Relaxed point defects in ZrTaTi4N8 (Amm2)

Each is one defect in a periodic cell, named by the atoms that it adds and removes. Nearby atoms may have rearranged, and its site needn't be the most stable one. Unless it was free, the lattice is the bulk crystal's, which may come from another functional.

One N vacancy (N55Ta7Ti28Zr7), relaxed in r2SCAN:
97
Lattice="0 0 -9.7479 9.9635 0 0 0 -10.258 4.874" pbc="T T T"
N 7.471 0 -9.699
Ti 3.144 -1.579 -8.595
Zr 9.934 0 -8.59
Ti 6.761 -1.462 -8.435
N 1.341 -4.394 -7.54
N 8.615 -4.393 -7.489
N 8.599 -1.457 -7.489
N 1.368 -1.438 -7.536
N 3.724 -2.917 -7.126
N 6.216 -2.937 -7.055
N 6.08 0 -7.065
Ti 1.81 -2.949 -6.153
Ta 4.966 -7.333 -6.086
Ti 1.783 -5.871 -6.138
Ti 8.185 -5.853 -6.093
Ta 4.949 -4.424 -6.092
Ti 8.196 -2.924 -6.093
Ti 1.752 0 -6.146
Ti 8.173 0 -6.095
Ta 4.925 -1.526 -6.018
N 0.002 -8.791 -5.303
N 0.015 -5.87 -5.3
N 0.023 -2.919 -5.309
N 0.022 0 -5.313
N 2.648 -1.452 -4.981
N 2.53 -7.326 -4.923
N 2.555 -4.385 -4.931
N 7.471 -7.33 -4.833
N 7.513 -4.398 -4.831
N 7.508 -1.464 -4.827
N 4.975 -8.799 -4.597
N 4.99 -5.872 -4.6
N 5.013 -2.964 -4.576
N 4.985 0 -4.592
Ti 3.144 -8.679 -3.721
Zr 9.943 -7.331 -3.706
Zr 9.947 -4.395 -3.714
Zr 9.913 -1.469 -3.697
Ti 3.229 0 -3.673
Ti 6.761 -8.796 -3.561
Ti 6.8 -5.877 -3.58
Ti 3.194 -5.828 -3.623
Ti 3.193 -2.934 -3.639
Ti 6.825 -2.941 -3.575
Ti 6.815 0 -3.573
N 1.368 -8.82 -2.662
N 1.341 -5.864 -2.667
N 1.334 -2.923 -2.684
N 1.322 0 -2.684
N 8.599 -8.801 -2.615
N 8.615 -5.865 -2.615
N 8.61 -2.936 -2.609
N 8.597 0 -2.606
N 3.724 -7.341 -2.252
N 6.216 -7.321 -2.181
N 3.725 -4.381 -2.236
N 6.229 -4.398 -2.19
N 3.718 -1.465 -2.241
N 6.221 -1.465 -2.189
Ti 1.81 -7.309 -1.279
Ti 1.783 -4.387 -1.264
Ti 1.778 -1.442 -1.309
Ti 8.196 -7.334 -1.219
Ta 4.949 -5.834 -1.218
Ti 8.185 -4.405 -1.219
Ta 4.966 -2.925 -1.212
Ti 8.171 -1.464 -1.197
Ta 4.94 0 -1.203
Ta 4.925 -8.732 -1.144
N 0.023 -7.339 -0.435
N 0.015 -4.388 -0.427
N 0.002 -1.467 -0.429
N 2.648 -8.806 -0.107
N 2.555 -5.873 -0.057
N 7.508 -8.794 0.047
N 7.513 -5.86 0.043
N 2.53 -2.932 -0.049
N 7.471 -2.928 0.041
N 2.561 0 -0.035
N 5.013 -7.294 0.298
N 4.99 -4.386 0.274
N 4.975 -1.459 0.277
Zr 9.913 -8.789 1.177
Ti 3.193 -7.324 1.235
Zr 9.947 -5.863 1.16
Zr 9.943 -2.927 1.168
Ti 6.825 -7.317 1.299
Ti 3.194 -4.43 1.251
Ti 6.8 -4.381 1.294
N 1.334 -7.335 2.19
N 8.61 -7.322 2.265
N 3.718 -8.793 2.633
N 3.725 -5.877 2.638
N 6.221 -8.793 2.685
N 6.229 -5.86 2.684
Ti 1.778 -8.816 3.565
Ti 8.171 -8.794 3.677
